Relaxed structures from a DFT study of ZrCl4 adsorbed on bare Co(0001)

They can include metastable forms and reference structures, such as a clean host or a free molecule. Learned potentials proposed many of the starting structures, and made any amorphous part.

A slab (Cl4Co64Zr, net moment 115.2 μB), relaxed in r2SCAN+rVV10 with the first 32 atoms held:
69
Lattice="9.8533 0 0 -4.9267 8.5332 0 0 0 27" pbc="T T F"
Co 0 1.422 5
Co 2.463 1.422 5
Co 4.927 1.422 5
Co 7.39 1.422 5
Co -1.232 3.555 5
Co 1.232 3.555 5
Co 3.695 3.555 5
Co 6.158 3.555 5
Co -2.463 5.689 5
Co 0 5.689 5
Co 2.463 5.689 5
Co 4.927 5.689 5
Co -3.695 7.822 5
Co -1.232 7.822 5
Co 1.232 7.822 5
Co 3.695 7.822 5
Co 1.232 0.711 7.001
Co 3.695 0.711 7.001
Co 6.158 0.711 7.001
Co 8.622 0.711 7.001
Co 0 2.844 7.001
Co 2.463 2.844 7.001
Co 4.927 2.844 7.001
Co 7.39 2.844 7.001
Co -1.232 4.978 7.001
Co 1.232 4.978 7.001
Co 3.695 4.978 7.001
Co 6.158 4.978 7.001
Co -2.463 7.111 7.001
Co 0 7.111 7.001
Co 2.463 7.111 7.001
Co 4.927 7.111 7.001
Co -0.008 1.462 9.033
Co 7.306 1.483 9.029
Co 3.652 3.577 9.039
Co -2.506 5.711 9.048
Co 3.668 7.79 9.025
Co 2.427 1.436 9.072
Co 4.882 1.44 9.066
Co -1.276 3.553 9.089
Co 1.187 3.585 9.072
Co 6.126 3.585 9.086
Co -0.046 5.716 9.053
Co 2.417 5.709 9.066
Co 4.897 5.715 9.087
Co -1.271 7.837 9.053
Co -3.76 7.852 9.09
Co 1.202 7.851 9.096
Co 8.565 0.717 10.788
Co 1.208 0.748 11.049
Co 3.662 0.721 10.962
Co 6.116 0.732 11.043
Co -0.012 2.86 11.045
Co 2.445 2.87 10.982
Co 4.889 2.862 10.968
Co -1.261 4.987 10.963
Co 1.192 5.001 10.963
Co 3.659 4.992 10.967
Co 6.138 5.004 10.977
Co -2.503 7.137 10.963
Co -0.056 7.116 11.012
Co 2.429 7.122 11.041
Co 7.352 2.859 11.126
Co 4.889 7.129 11.126
Zr 8.587 0.73 13.071
Cl 0.934 1.997 13.237
Cl 1.4 7.96 13.151
Cl 7.329 2.808 13.61
Cl 4.823 7.132 13.612

A slab (Cl4Co64Zr, net moment 115.2 μB), relaxed in r2SCAN+rVV10 with the first 32 atoms held:
69
Lattice="9.8533 0 0 -4.9267 8.5332 0 0 0 27" pbc="T T F"
Co 0 1.422 5
Co 2.463 1.422 5
Co 4.927 1.422 5
Co 7.39 1.422 5
Co -1.232 3.555 5
Co 1.232 3.555 5
Co 3.695 3.555 5
Co 6.158 3.555 5
Co -2.463 5.689 5
Co 0 5.689 5
Co 2.463 5.689 5
Co 4.927 5.689 5
Co -3.695 7.822 5
Co -1.232 7.822 5
Co 1.232 7.822 5
Co 3.695 7.822 5
Co 1.232 0.711 7.001
Co 3.695 0.711 7.001
Co 6.158 0.711 7.001
Co 8.622 0.711 7.001
Co 0 2.844 7.001
Co 2.463 2.844 7.001
Co 4.927 2.844 7.001
Co 7.39 2.844 7.001
Co -1.232 4.978 7.001
Co 1.232 4.978 7.001
Co 3.695 4.978 7.001
Co 6.158 4.978 7.001
Co -2.463 7.111 7.001
Co 0 7.111 7.001
Co 2.463 7.111 7.001
Co 4.927 7.111 7.001
Co 2.423 1.41 9.033
Co 7.348 1.449 9.048
Co 1.135 3.598 9.029
Co 3.707 3.596 9.025
Co -2.505 5.716 9.04
Co -0.021 1.463 9.09
Co 4.867 1.464 9.09
Co -1.275 3.57 9.086
Co 6.119 3.569 9.087
Co -0.04 5.72 9.065
Co 2.422 5.701 9.096
Co 4.884 5.72 9.066
Co -3.745 7.848 9.072
Co -1.264 7.848 9.072
Co 1.198 7.849 9.054
Co 3.647 7.849 9.053
Co 2.429 2.893 10.789
Co 1.211 0.715 11.046
Co 3.65 0.715 11.049
Co 6.114 0.734 10.963
Co 8.597 0.733 10.963
Co 7.356 2.85 10.977
Co -1.267 5.003 10.968
Co 1.191 5.006 11.042
Co 3.667 5.004 11.04
Co 6.127 5.003 10.967
Co -2.497 7.115 10.981
Co -0.027 7.136 10.962
Co 4.886 7.136 10.964
Co 2.429 7.157 11.014
Co -0.034 2.872 11.126
Co 4.891 2.869 11.127
Zr 2.428 2.871 13.071
Cl 2.427 5.483 13.147
Cl 2.424 0.334 13.241
Cl -0.001 2.924 13.608
Cl 4.855 2.929 13.611

A slab (Cl4Co64Zr, net moment 102.9 μB), relaxed in rev-vdW-DF2 with the first 32 atoms held:
69
Lattice="9.8918 0 0 -4.9459 8.5665 0 0 0 27.1053" pbc="T T F"
Co 0 1.428 5.019
Co 2.473 1.428 5.019
Co 4.946 1.428 5.019
Co 7.419 1.428 5.019
Co -1.237 3.569 5.019
Co 1.237 3.569 5.019
Co 3.709 3.569 5.019
Co 6.182 3.569 5.019
Co -2.473 5.711 5.019
Co 0 5.711 5.019
Co 2.473 5.711 5.019
Co 4.946 5.711 5.019
Co -3.709 7.853 5.019
Co -1.237 7.853 5.019
Co 1.237 7.853 5.019
Co 3.709 7.853 5.019
Co 1.237 0.714 7.028
Co 3.709 0.714 7.028
Co 6.182 0.714 7.028
Co 8.656 0.714 7.028
Co 0 2.855 7.028
Co 2.473 2.855 7.028
Co 4.946 2.855 7.028
Co 7.419 2.855 7.028
Co -1.237 4.997 7.028
Co 1.237 4.997 7.028
Co 3.709 4.997 7.028
Co 6.182 4.997 7.028
Co -2.473 7.139 7.028
Co 0 7.139 7.028
Co 2.473 7.139 7.028
Co 4.946 7.139 7.028
Co 0.035 1.442 9.025
Co 7.386 1.456 9.036
Co 3.723 7.798 9.037
Co 2.48 1.419 9.07
Co 4.95 1.421 9.07
Co -1.237 3.547 9.096
Co 1.239 3.57 9.069
Co 3.715 3.566 9.062
Co 6.197 3.569 9.085
Co -2.47 5.705 9.062
Co 0 5.707 9.064
Co 2.476 5.707 9.07
Co 4.957 5.714 9.085
Co -1.233 7.845 9.063
Co -3.722 7.853 9.095
Co 1.251 7.854 9.075
Co 8.649 0.706 10.814
Co 1.25 0.723 11.044
Co 3.709 0.707 10.986
Co 6.171 0.7 11.046
Co 0.018 2.857 11.047
Co 2.498 2.865 11.004
Co 4.944 2.854 10.996
Co -1.234 4.999 10.999
Co 1.234 4.994 10.985
Co 3.712 4.992 10.998
Co 6.191 4.999 10.999
Co -2.465 7.135 10.997
Co -0.015 7.127 11.006
Co 2.46 7.129 11.048
Co 7.414 2.861 11.128
Co 4.95 7.128 11.128
Zr 8.659 0.716 13.07
Cl 0.975 1.995 13.225
Cl 1.489 7.996 13.215
Cl 7.408 2.826 13.562
Cl 4.925 7.149 13.563

A slab (Cl4Co64Zr, net moment 105.1 μB), relaxed in vdW-DF2 with the first 32 atoms held:
69
Lattice="10.2031 0 0 -5.1016 8.8362 0 0 0 27.9585" pbc="T T F"
Co 0 1.472 5.178
Co 2.55 1.472 5.178
Co 5.102 1.472 5.178
Co 7.652 1.472 5.178
Co -1.276 3.681 5.178
Co 1.276 3.681 5.178
Co 3.826 3.681 5.178
Co 6.377 3.681 5.178
Co -2.55 5.891 5.178
Co 0 5.891 5.178
Co 2.55 5.891 5.178
Co 5.102 5.891 5.178
Co -3.826 8.1 5.178
Co -1.276 8.1 5.178
Co 1.276 8.1 5.178
Co 3.826 8.1 5.178
Co 1.276 0.736 7.249
Co 3.826 0.736 7.249
Co 6.377 0.736 7.249
Co 8.928 0.736 7.249
Co 0 2.945 7.249
Co 2.55 2.945 7.249
Co 5.102 2.945 7.249
Co 7.652 2.945 7.249
Co -1.276 5.155 7.249
Co 1.276 5.155 7.249
Co 3.826 5.155 7.249
Co 6.377 5.155 7.249
Co -2.55 7.363 7.249
Co 0 7.363 7.249
Co 2.55 7.363 7.249
Co 5.102 7.363 7.249
Co 0.041 1.469 9.327
Co 1.288 3.684 9.343
Co 3.84 3.673 9.342
Co -2.545 5.89 9.35
Co 0.006 5.888 9.345
Co 2.555 5.879 9.344
Co -1.272 8.095 9.349
Co 3.849 8.067 9.326
Co 2.555 1.457 9.371
Co 5.116 1.46 9.376
Co 7.625 1.488 9.354
Co -1.281 3.666 9.36
Co 6.395 3.676 9.375
Co 5.117 5.894 9.369
Co -3.837 8.106 9.402
Co 1.287 8.113 9.362
Co 8.933 0.734 11.226
Co 3.829 0.727 11.338
Co 5.108 2.942 11.343
Co 0.016 2.96 11.312
Co 2.573 2.954 11.338
Co 3.829 5.129 11.338
Co -1.265 5.168 11.336
Co 1.279 5.153 11.333
Co 6.386 5.157 11.338
Co -0.006 7.349 11.336
Co 2.546 7.344 11.312
Co -2.546 7.36 11.344
Co 6.372 0.711 11.459
Co 1.288 0.76 11.461
Co 7.673 2.964 11.452
Co 5.085 7.338 11.452
Zr 8.949 0.723 13.617
Cl 6.495 0.151 14.013
Cl 1.194 1.296 14.021
Cl 8.295 3.159 14
Cl 4.487 7.121 14.003
